Relaxed surfaces of Hf5ZrN5 (C2/m)

Miller indices refer to the conventional cell with roughly a = 10.1 Å, b = 4.6 Å, c = 6.4 Å, beta = 108.6°. A slab's termination, or an adsorbate's site, needn't be the most stable one. Unless it was free, the lattice is the bulk crystal's, which may come from another functional.

A (010) slab (25 Hf, 25 N and 5 Zr atoms), relaxed in r2SCAN:
55
Lattice="6.3766 0 0 -3.1528 9.5718 0 0 0 24.1545" pbc="T T F"
N 1.597 1.644 7.408
N 4.8 1.636 7.449
N -1.576 4.786 7.409
N -1.576 7.936 7.449
N 1.627 7.928 7.408
Hf 0 0 7.55
Zr 3.188 0 7.62
Hf -0.022 3.136 7.627
Hf 3.249 3.152 7.616
Hf -0.025 6.419 7.616
Hf 3.246 6.436 7.627
N 3.188 0 9.818
Hf 1.599 1.591 9.804
Hf 4.808 1.579 9.805
N 3.206 3.119 9.791
N 0.022 3.176 9.814
Zr -1.576 4.786 9.797
Hf 1.612 4.786 9.783
N 3.202 6.396 9.814
N 0.018 6.453 9.791
Hf -1.584 7.993 9.805
Hf 1.625 7.981 9.804
Hf 0 0 12.077
Zr 3.188 0 12.077
N 1.601 1.624 12.077
N 4.792 1.645 12.077
Hf 0.001 3.161 12.077
Hf 3.216 3.177 12.077
N -1.576 4.786 12.077
Hf 0.008 6.395 12.077
Hf 3.223 6.411 12.077
N -1.568 7.927 12.077
N 1.622 7.948 12.077
N 3.188 0 14.337
Hf 4.808 1.579 14.349
N 0.022 3.176 14.341
N 3.202 6.396 14.341
Hf -1.584 7.993 14.349
Hf 1.599 1.591 14.35
N 3.206 3.119 14.364
Zr -1.576 4.786 14.358
Hf 1.612 4.786 14.372
N 0.018 6.453 14.364
Hf 1.625 7.981 14.35
Zr 3.188 0 16.535
Hf -0.022 3.136 16.528
Hf 3.249 3.152 16.538
Hf -0.025 6.419 16.538
Hf 3.246 6.436 16.528
Hf 0 0 16.604
N 1.597 1.644 16.747
N 4.8 1.636 16.706
N -1.576 4.786 16.745
N -1.576 7.936 16.706
N 1.627 7.928 16.747

A (20-1) slab (15 Hf, 15 N and 3 Zr atoms), relaxed in r2SCAN with the first 11 atoms held:
33
Lattice="4.5773 0 0 2.2886 6.7533 0 0 0 26.3573" pbc="T T F"
N 2.289 0.027 12.019
Hf 4.577 0.014 12.044
Hf 2.289 2.231 12.057
N 4.577 2.218 12.082
Hf 4.577 4.499 12.051
N 2.289 2.266 14.303
Hf 4.577 2.251 14.282
Hf 2.289 4.492 14.338
N 4.577 4.478 14.317
N 2.289 6.748 14.31
Zr 4.577 6.748 14.31
N 4.577 2.263 7.443
N 2.289 4.506 7.501
Hf 4.577 0.021 7.62
Hf 2.289 2.329 7.63
Hf 4.577 4.446 7.623
Hf 2.289 0 9.821
N 2.289 2.247 9.774
Zr 4.577 2.267 9.819
Hf 2.289 4.505 9.79
N 4.577 4.533 9.756
N 2.289 6.743 9.771
N 2.289 4.551 16.541
Hf 2.289 6.744 16.549
Hf 2.289 2.254 16.553
Hf 4.577 4.459 16.554
N 4.577 6.687 16.618
Hf 2.289 0.011 18.727
Hf 4.577 2.244 18.727
Zr 2.289 4.44 18.72
N 4.577 0.002 18.879
N 2.289 2.187 18.935
N 4.577 4.502 18.916

A (201) slab (40 Hf, 40 N and 8 Zr atoms), relaxed in r2SCAN:
88
Lattice="9.1545 0 0 -2.2886 9.3124 0 0 0 28.1084" pbc="T T F"
Hf -0.003 0.297 7.609
N 0.004 2.237 8.01
N 4.577 2.371 8.094
Hf 2.426 2.33 8.186
Hf 6.729 2.333 8.184
N 2.283 4.39 8.492
N 6.876 4.402 8.483
Hf 0.007 4.376 8.743
Hf 4.573 4.452 8.75
N 0.02 6.584 9.077
N 4.555 6.61 9.071
Zr 2.27 6.482 9.249
Zr 6.89 6.481 9.189
Hf 4.52 8.697 9.649
N 6.865 8.836 9.609
Hf 0.054 8.688 9.652
N 2.286 8.741 9.725
N 2.314 1.624 10.166
Hf 4.577 1.577 10.189
N 6.844 1.631 10.163
Hf 0.002 1.697 10.252
Hf 2.286 3.864 10.824
Hf 6.866 3.882 10.807
Hf -0.002 6.037 11.356
Hf 4.58 6.043 11.359
N 2.288 6.058 11.374
N 6.867 6.09 11.352
N -0.013 8.22 11.793
N 4.591 8.223 11.791
Hf 6.865 8.268 11.754
Hf 2.29 8.21 11.899
N 0.001 1.105 12.435
Zr 2.303 1.128 12.369
N 4.577 1.095 12.408
Zr 6.853 1.136 12.363
Hf 0.002 3.304 12.982
N 2.294 3.325 13.041
Hf 4.576 3.304 12.97
N 6.861 3.329 13.029
N -0.019 5.494 13.529
Hf 2.289 5.492 13.502
N 4.592 5.494 13.531
Hf 6.864 5.47 13.482
Hf -0.019 7.685 14.056
Hf 4.596 7.684 14.053
Hf 0.002 0.587 14.627
N 2.274 0.563 14.578
Hf 4.577 0.565 14.606
N 6.885 0.563 14.579
N 0.005 2.728 15.079
N 4.572 2.732 15.067
Hf 2.29 2.753 15.138
Hf 6.864 2.753 15.127
Zr 0.013 4.921 15.745
Zr 4.563 4.929 15.739
N 2.289 4.962 15.701
N 6.865 4.952 15.673
Hf 2.288 7.159 16.209
N -0.014 7.146 16.317
N 4.59 7.15 16.316
Hf 6.867 7.102 16.355
Hf 2.285 0.014 16.749
N 2.29 9.311 16.734
Hf 6.868 0.02 16.752
N 6.865 9.279 16.757
Hf 0 2.175 17.301
Hf 4.58 2.193 17.284
N 0.022 4.426 17.945
N 4.552 4.433 17.942
Hf 6.864 4.36 17.856
Hf 2.289 4.48 17.919
N 2.291 6.629 18.383
N 6.867 6.533 18.5
Hf 0.057 6.672 18.459
Hf 4.523 6.681 18.457
Zr 2.308 8.888 18.859
Zr 6.841 8.889 18.919
N 0.023 8.759 19.037
N 4.557 8.786 19.031
Hf 2.293 1.605 19.358
Hf 6.859 1.681 19.365
N -0.01 1.655 19.626
N 4.583 1.667 19.617
Hf 0.137 3.724 19.925
Hf 4.44 3.727 19.922
N 2.289 3.686 20.014
N 6.862 3.82 20.098
Hf 6.869 5.76 20.499
